Relaxed point defects in ZnTiN2 (P63/mmc)

Each is one defect in a periodic cell, named by the atoms that it adds and removes. Nearby atoms may have rearranged, and its site needn't be the most stable one. Unless it was free, the lattice is the bulk crystal's, which may come from another functional.

One Zn vacancy (N48Ti24Zn23), relaxed in r2SCAN:
95
Lattice="-8.8969 -5.1366 0 8.8969 -5.1366 0 0 0 10.3429" pbc="T T T"
Zn -6.152 -5.107 0.245
Zn 6.152 -5.107 0.245
Zn -4.415 -2.565 0.246
Zn 4.415 -2.565 0.246
Zn -1.385 -7.852 0.302
Zn 1.385 -7.852 0.302
Zn -3.009 -5.203 0.258
Zn 3.009 -5.203 0.258
Zn 0 -5.112 0.273
Zn -1.419 -2.518 0.252
Zn 1.419 -2.518 0.252
N -0.752 -9.576 1.206
N 0.752 -9.576 1.206
N -2.926 -6.947 1.307
N 2.926 -6.947 1.307
N -5.972 -6.792 1.308
N 5.972 -6.792 1.308
N -4.537 -4.291 1.302
N -1.526 -4.285 1.328
N 1.526 -4.285 1.328
N 4.537 -4.291 1.302
N 0 -6.817 1.373
N 0 -1.854 1.463
Ti -1.416 -0.89 2.539
Ti 1.416 -0.89 2.539
Ti -1.462 -6.021 2.564
Ti 1.462 -6.021 2.564
Ti -4.56 -5.913 2.572
Ti 4.56 -5.913 2.572
Ti -2.893 -3.48 2.558
Ti 2.893 -3.48 2.558
Ti -3.098 -8.429 2.665
Ti 3.098 -8.429 2.665
Ti 0 -3.424 2.696
Ti 0 -8.596 2.842
N -5.99 -5.103 3.504
N -2.999 -5.124 3.518
N 2.999 -5.124 3.518
N 5.99 -5.103 3.504
N -4.496 -7.658 3.556
N -1.547 -7.7 3.579
N 1.547 -7.7 3.579
N 4.496 -7.658 3.556
N 0 -5.213 3.563
N -1.5 -2.592 3.574
N 1.5 -2.592 3.574
N 0 -0.064 3.647
Zn -4.457 -7.688 5.45
Zn 4.457 -7.688 5.45
Zn -5.954 -5.107 5.414
Zn -2.967 -5.133 5.418
Zn 2.967 -5.133 5.418
Zn 5.954 -5.107 5.414
Zn 0 -10.267 5.515
Zn -1.484 -7.697 5.472
Zn 1.484 -7.697 5.472
Zn 0 -5.127 5.451
Zn -1.474 -2.549 5.462
Zn 1.474 -2.549 5.462
N -2.972 -8.547 6.514
N 0 -8.539 6.544
N 2.972 -8.547 6.514
N -7.401 -5.981 6.53
N -4.46 -5.969 6.497
N -1.487 -5.98 6.518
N 1.487 -5.98 6.518
N 4.46 -5.969 6.497
N 7.401 -5.981 6.53
N -2.962 -3.42 6.507
N 0 -3.418 6.519
N 2.962 -3.42 6.507
Ti -1.45 -9.419 7.83
Ti 1.45 -9.419 7.83
Ti -5.93 -6.831 7.755
Ti -2.957 -6.842 7.78
Ti 0 -6.832 7.798
Ti 2.957 -6.842 7.78
Ti 5.93 -6.831 7.755
Ti -4.456 -4.266 7.76
Ti -1.484 -4.263 7.77
Ti 1.484 -4.263 7.77
Ti 4.456 -4.266 7.76
Ti 0 -1.668 7.833
N 0 -10.265 8.72
N -4.447 -7.694 8.713
N 4.447 -7.694 8.713
N -5.922 -5.128 8.734
N -2.97 -5.122 8.724
N 0 -5.113 8.735
N 2.97 -5.122 8.724
N 5.922 -5.128 8.734
N -1.5 -2.56 8.728
N 1.5 -2.56 8.728
N -1.486 -7.676 8.755
N 1.486 -7.676 8.755
